Relaxed structures: F-43m GaP(110) on Fd-3m C(110)

4 cells of GaP(110) on 9 of C(110), with [1-10] along [1-10]; the film is strained by −1.8% and −1.8% in the plane and +1.1% along its normal. The learned potential PET-MAD placed the film on the substrate, for up to three pairs of terminations. DFT then relaxed up to 6 Å on each side of the interface, with the rest of the substrate held and the rest of the film rigid, and the same atoms of each slab alone.

The interface (198 C, 40 Ga, 18 H and 40 P atoms), relaxed in r2SCAN+rVV10:
296
Lattice="7.5494 0 0 0 10.6764 0 0 0 46.08" pbc="T T F"
H 2.515 1.197 6.641
H 5.032 1.197 6.641
H 7.548 1.197 6.641
H 1.258 3.25 6.641
H 3.774 3.25 6.641
H 6.29 3.25 6.641
H 2.515 4.755 6.641
H 5.032 4.755 6.641
H 7.548 4.755 6.641
H 1.258 6.809 6.641
H 3.774 6.809 6.641
H 6.29 6.809 6.641
H 2.515 8.314 6.641
H 5.032 8.314 6.641
H 7.548 8.314 6.641
H 1.258 10.368 6.641
H 3.774 10.368 6.641
H 6.29 10.368 6.641
C 0 1.797 7.552
C 2.516 1.797 7.552
C 5.033 1.797 7.552
C 1.258 2.65 7.553
C 3.775 2.65 7.553
C 6.291 2.65 7.553
C 0 5.356 7.552
C 2.516 5.356 7.552
C 5.033 5.356 7.552
C 1.258 6.209 7.553
C 3.775 6.209 7.553
C 6.291 6.209 7.553
C 0 8.915 7.552
C 2.516 8.915 7.552
C 5.033 8.915 7.552
C 1.258 9.768 7.553
C 3.775 9.768 7.553
C 6.291 9.768 7.553
C 1.258 0.003 8.781
C 3.774 0.003 8.781
C 6.291 0.003 8.781
C 0 0.886 8.781
C 2.516 0.886 8.781
C 5.033 0.886 8.781
C 1.258 3.561 8.781
C 3.774 3.561 8.781
C 6.291 3.561 8.781
C 0 4.444 8.781
C 2.516 4.444 8.781
C 5.033 4.444 8.781
C 1.258 7.12 8.781
C 3.774 7.12 8.781
C 6.291 7.12 8.781
C 0 8.003 8.781
C 2.516 8.003 8.781
C 5.033 8.003 8.781
C 0 1.778 10.037
C 2.517 1.778 10.037
C 5.033 1.778 10.037
C 1.258 2.669 10.037
C 3.774 2.669 10.037
C 6.291 2.669 10.037
C 0 5.337 10.037
C 2.517 5.337 10.037
C 5.033 5.337 10.037
C 1.258 6.227 10.037
C 3.774 6.227 10.037
C 6.291 6.227 10.037
C 0 8.896 10.037
C 2.517 8.896 10.037
C 5.033 8.896 10.037
C 1.258 9.786 10.037
C 3.774 9.786 10.037
C 6.291 9.786 10.037
C 1.258 0 11.291
C 3.775 0 11.291
C 6.291 0 11.291
C 0 0.89 11.291
C 2.517 0.89 11.291
C 5.033 0.89 11.291
C 1.258 3.559 11.291
C 3.775 3.559 11.291
C 6.291 3.559 11.291
C 0 4.449 11.291
C 2.517 4.449 11.291
C 5.033 4.449 11.291
C 1.258 7.118 11.291
C 3.775 7.118 11.291
C 6.291 7.118 11.291
C 0 8.007 11.291
C 2.517 8.007 11.291
C 5.033 8.007 11.291
C 0 1.779 12.55
C 2.517 1.779 12.55
C 5.033 1.779 12.55
C 1.258 2.669 12.55
C 3.775 2.669 12.55
C 6.291 2.669 12.55
C 0 5.338 12.55
C 2.517 5.338 12.55
C 5.033 5.338 12.55
C 1.258 6.228 12.55
C 3.775 6.228 12.55
C 6.291 6.228 12.55
C 0 8.897 12.55
C 2.517 8.897 12.55
C 5.033 8.897 12.55
C 1.258 9.787 12.55
C 3.775 9.787 12.55
C 6.291 9.787 12.55
C 1.258 0 13.808
C 3.775 0 13.808
C 6.291 0 13.808
C 0 0.89 13.808
C 2.517 0.89 13.808
C 5.033 0.89 13.808
C 1.258 3.559 13.808
C 3.775 3.559 13.808
C 6.291 3.559 13.808
C 0 4.449 13.808
C 2.517 4.449 13.808
C 5.033 4.449 13.808
C 1.258 7.118 13.808
C 3.775 7.118 13.808
C 6.291 7.118 13.808
C 0 8.007 13.808
C 2.517 8.007 13.808
C 5.033 8.007 13.808
C 0 1.779 15.066
C 2.517 1.779 15.066
C 5.033 1.779 15.066
C 1.258 2.669 15.066
C 3.775 2.669 15.066
C 6.291 2.669 15.066
C 0 5.338 15.066
C 2.517 5.338 15.066
C 5.033 5.338 15.066
C 1.258 6.228 15.066
C 3.775 6.228 15.066
C 6.291 6.228 15.066
C 0 8.897 15.066
C 2.517 8.897 15.066
C 5.033 8.897 15.066
C 1.258 9.787 15.066
C 3.775 9.787 15.066
C 6.291 9.787 15.066
C 1.258 0 16.324
C 3.775 0 16.324
C 6.291 0 16.324
C 0 0.89 16.324
C 2.517 0.89 16.324
C 5.033 0.89 16.324
C 1.258 3.559 16.324
C 3.775 3.559 16.324
C 6.291 3.559 16.324
C 0 4.449 16.324
C 2.517 4.449 16.324
C 5.033 4.449 16.324
C 1.258 7.118 16.324
C 3.775 7.118 16.324
C 6.291 7.118 16.324
C 0 8.007 16.324
C 2.517 8.007 16.324
C 5.033 8.007 16.324
C 0.003 1.78 17.576
C 2.522 1.79 17.57
C 5.044 1.793 17.574
C 1.261 2.67 17.563
C 3.783 2.677 17.606
C 6.293 2.672 17.593
C 2.518 5.334 17.6
C 5.025 5.326 17.627
C 7.541 5.343 17.586
C 1.255 6.24 17.596
C 3.761 6.221 17.599
C 6.285 6.226 17.595
C 2.521 8.898 17.579
C 5.025 8.885 17.573
C 7.542 8.904 17.571
C 1.261 9.768 17.557
C 3.778 9.784 17.565
C 6.288 9.778 17.569
C 3.798 0.03 18.793
C 0.036 0.856 18.811
C 2.517 0.871 18.79
C 5.062 0.89 18.786
C 1.269 3.567 18.811
C 6.286 7.142 18.839
C 5.011 7.975 18.832
C 7.533 8.066 18.846
C 1.275 10.652 18.776
C 6.293 10.667 18.813
C 3.773 3.531 18.937
C 6.309 3.513 18.903
C 2.504 4.446 18.875
C 7.539 4.424 18.856
C 3.735 7.106 18.854
C 1.236 7.179 18.864
C 2.512 8.05 18.869
C 5.037 4.412 18.958
C 1.316 2.685 20.002
C 7.511 5.408 19.984
C 4.996 8.854 20.045
C 3.842 9.84 20.015
C 0.122 1.747 20.059
C 2.477 1.729 20.054
C 5.086 1.673 20.111
C 2.407 5.377 20.133
C 1.168 6.254 20.073
C 6.304 6.258 20.102
C 1.272 9.825 20.099
C 6.216 9.772 20.091
C 3.794 2.495 20.197
C 6.374 2.534 20.179
C 5.014 5.44 20.198
C 3.709 6.237 20.162
C 2.567 9.014 20.161
C 7.53 8.991 20.159
P 5.091 0.15 21.225
P 1.309 0.62 21.206
Ga 7.468 7.441 21.378
Ga 3.665 7.825 21.393
P 1.732 4.25 21.528
Ga 6.941 3.669 21.722
Ga 3.636 3.228 22.033
P 5.119 4.882 21.986
Ga 1.546 5.891 23.493
Ga 5.377 0.696 23.638
Ga 1.466 0.815 23.641
P 7.171 2.209 23.624
P 7.265 7.366 23.683
P 3.327 7.461 23.658
Ga 5.265 6.249 23.823
P 3.466 1.934 23.858
Ga 7.193 3.415 25.628
P 1.544 4.741 25.574
P 5.299 4.751 25.616
Ga 7.242 8.704 25.586
Ga 3.397 8.766 25.581
P 5.355 10.04 25.561
P 1.511 10.116 25.554
Ga 3.417 3.407 25.659
Ga 1.536 0.717 27.534
Ga 5.311 0.717 27.534
P 3.424 2.074 27.535
P 7.199 2.074 27.535
Ga 1.536 6.055 27.534
Ga 5.311 6.055 27.534
P 3.424 7.412 27.535
P 7.199 7.412 27.535
Ga 3.423 3.386 29.478
Ga 7.198 3.386 29.478
P 1.537 4.743 29.478
P 5.312 4.743 29.478
Ga 3.423 8.724 29.478
Ga 7.198 8.724 29.478
P 1.537 10.081 29.478
P 5.312 10.081 29.478
Ga 1.536 0.717 31.421
Ga 5.311 0.717 31.421
P 3.424 2.074 31.422
P 7.199 2.074 31.422
Ga 1.536 6.055 31.421
Ga 5.311 6.055 31.421
P 3.424 7.412 31.422
P 7.199 7.412 31.422
Ga 3.423 3.386 33.364
Ga 7.198 3.386 33.364
P 1.537 4.743 33.365
P 5.312 4.743 33.365
Ga 3.423 8.724 33.364
Ga 7.198 8.724 33.364
P 1.537 10.081 33.365
P 5.312 10.081 33.365
Ga 1.54 0.736 35.277
Ga 5.315 0.736 35.277
P 3.427 2.097 35.324
P 7.201 2.097 35.324
Ga 1.54 6.074 35.277
Ga 5.315 6.074 35.277
P 3.427 7.436 35.324
P 7.201 7.436 35.324
P 1.542 4.749 37.221
P 5.317 4.749 37.221
P 1.542 10.087 37.221
P 5.317 10.087 37.221
Ga 3.43 3.388 37.323
Ga 7.205 3.388 37.323
Ga 3.43 8.726 37.323
Ga 7.205 8.726 37.323
Ga 1.538 1.103 38.795
Ga 5.313 1.103 38.795
Ga 1.538 6.442 38.795
Ga 5.313 6.442 38.795
P 3.426 2.25 39.41
P 7.201 2.25 39.41
P 3.426 7.588 39.41
P 7.201 7.588 39.41

The strained slab of F-43m GaP(110) alone (40 Ga and 40 P atoms), relaxed in r2SCAN+rVV10:
80
Lattice="7.5494 0 0 0 10.6764 0 0 0 32" pbc="T T F"
P 1.674 4.978 7.024
P 5.449 4.978 7.024
P 1.674 10.316 7.024
P 5.448 10.316 7.024
Ga 3.561 3.833 7.653
Ga 7.336 3.833 7.653
Ga 3.561 9.171 7.653
Ga 7.336 9.171 7.652
Ga 1.675 0.767 9.113
Ga 5.45 0.767 9.113
Ga 1.675 6.105 9.113
Ga 5.45 6.105 9.112
P 3.562 2.133 9.217
P 7.337 2.133 9.217
P 3.562 7.471 9.217
P 7.337 7.472 9.217
P 1.675 4.827 11.118
P 5.45 4.827 11.118
P 1.675 10.165 11.118
P 5.45 10.165 11.118
Ga 3.562 3.461 11.165
Ga 7.337 3.461 11.165
Ga 3.562 8.799 11.165
Ga 7.337 8.799 11.165
Ga 1.674 0.777 13.085
Ga 5.448 0.777 13.085
P 3.562 2.133 13.086
P 7.337 2.133 13.086
Ga 1.674 6.115 13.085
Ga 5.448 6.115 13.085
P 3.562 7.472 13.086
P 7.337 7.472 13.086
Ga 3.561 3.446 15.028
Ga 7.336 3.446 15.028
P 1.675 4.803 15.029
P 5.449 4.803 15.029
Ga 3.561 8.784 15.028
Ga 7.336 8.784 15.028
P 1.675 10.141 15.029
P 5.449 10.141 15.029
Ga 1.674 0.777 16.972
Ga 5.448 0.777 16.972
P 3.562 2.133 16.972
P 7.337 2.133 16.972
Ga 1.674 6.115 16.972
Ga 5.448 6.115 16.972
P 3.562 7.472 16.972
P 7.337 7.472 16.972
Ga 3.561 3.446 18.915
Ga 7.336 3.446 18.915
P 1.675 4.803 18.915
P 5.449 4.803 18.915
Ga 3.561 8.784 18.915
Ga 7.336 8.784 18.915
P 1.675 10.141 18.915
P 5.449 10.141 18.915
Ga 1.677 0.796 20.828
Ga 5.452 0.796 20.828
Ga 1.677 6.134 20.828
Ga 5.452 6.134 20.828
P 3.564 2.157 20.874
P 7.339 2.157 20.874
P 3.564 7.495 20.874
P 7.339 7.495 20.874
P 1.68 4.809 22.772
P 5.454 4.809 22.772
P 1.68 10.147 22.772
P 5.454 10.147 22.772
Ga 3.568 3.447 22.874
Ga 7.343 3.447 22.874
Ga 3.568 8.786 22.874
Ga 7.343 8.786 22.874
Ga 1.675 1.163 24.346
Ga 5.45 1.163 24.346
Ga 1.675 6.502 24.346
Ga 5.45 6.502 24.346
P 3.564 2.309 24.96
P 7.338 2.309 24.96
P 3.564 7.648 24.96
P 7.338 7.648 24.96
